Relaxed crystal structures

RhTeI (C2/m), relaxed in r2SCAN+rVV10:
{"group": "C2/m", "cell": {"a": 14.198, "b": 3.867, "c": 6.964, "beta": 118.82}, "sites": [["Rh", "4i", 0.2505, 0, 0.2439], ["Te", "4i", 0.3549, 0, 0.0244], ["I", "4i", 0.1252, 0, 0.4522]]}

Ge4Te3I2 (P-3m1), relaxed in r2SCAN+rVV10:
{"group": "P-3m1", "cell": {"a": 4.206, "c": 17.185}, "sites": [["Te", "1a", 0, 0, 0], ["Ge", "2d", "1/3", "2/3", 0.0995], ["Te", "2d", "2/3", "1/3", 0.2], ["Ge", "2c", 0, 0, 0.2986], ["I", "2d", "1/3", "2/3", 0.4018]]}

Sn3Te2I2 (R-3m), relaxed in r2SCAN+rVV10:
{"group": "R-3m", "cell": {"a": 4.475, "c": 42.976}, "sites": [["Sn", "3a", 0, 0, 0], ["Te", "6c", 0, 0, 0.2905], ["Sn", "6c", 0, 0, 0.4187], ["I", "6c", 0, 0, 0.1288]]}

Ge4Te3I2 (Cm), relaxed in r2SCAN+rVV10:
{"group": "Cm", "cell": {"a": 7.495, "b": 4.201, "c": 17.085, "beta": 89.28}, "sites": [["Ge", "2a", 0.98, 0, 0.998], ["Ge", "2a", 0.9851, 0, 0.4001], ["Ge", "2a", 0.3026, 0, 0.5994], ["Ge", "2a", 0.6347, 0, 0.7987], ["Te", "2a", 0.0076, 0, 0.6994], ["Te", "2a", 0.3432, 0, 0.9001], ["Te", "2a", 0.6802, 0, 0.4986], ["I", "2a", 0.3621, 0, 0.2966], ["I", "2a", 0.6929, 0, 0.1023]]}

Ge2TeI2 (P-3m1), relaxed in r2SCAN+rVV10:
{"group": "P-3m1", "cell": {"a": 4.209, "c": 10.371}, "sites": [["Te", "1a", 0, 0, 0], ["Ge", "2d", "1/3", "2/3", 0.1648], ["I", "2d", "2/3", "1/3", 0.3356]]}

Ge3Te2I2 (R-3m), relaxed in r2SCAN+rVV10:
{"group": "R-3m", "cell": {"a": 4.208, "c": 41.269}, "sites": [["Ge", "3a", 0, 0, 0], ["Te", "6c", 0, 0, 0.2916], ["Ge", "6c", 0, 0, 0.4162], ["I", "6c", 0, 0, 0.1259]]}

Ge4Te3I2 (Cm), relaxed in optB88-vdW:
{"group": "Cm", "cell": {"a": 7.592, "b": 4.263, "c": 17.235, "beta": 89.42}, "sites": [["Ge", "2a", 0.982, 0, 0.998], ["Ge", "2a", 0.9876, 0, 0.3949], ["Ge", "2a", 0.3058, 0, 0.596], ["Ge", "2a", 0.6375, 0, 0.7969], ["Te", "2a", 0.0096, 0, 0.6967], ["Te", "2a", 0.3444, 0, 0.8988], ["Te", "2a", 0.6819, 0, 0.4944], ["I", "2a", 0.3592, 0, 0.2916], ["I", "2a", 0.6899, 0, 0.1018]]}
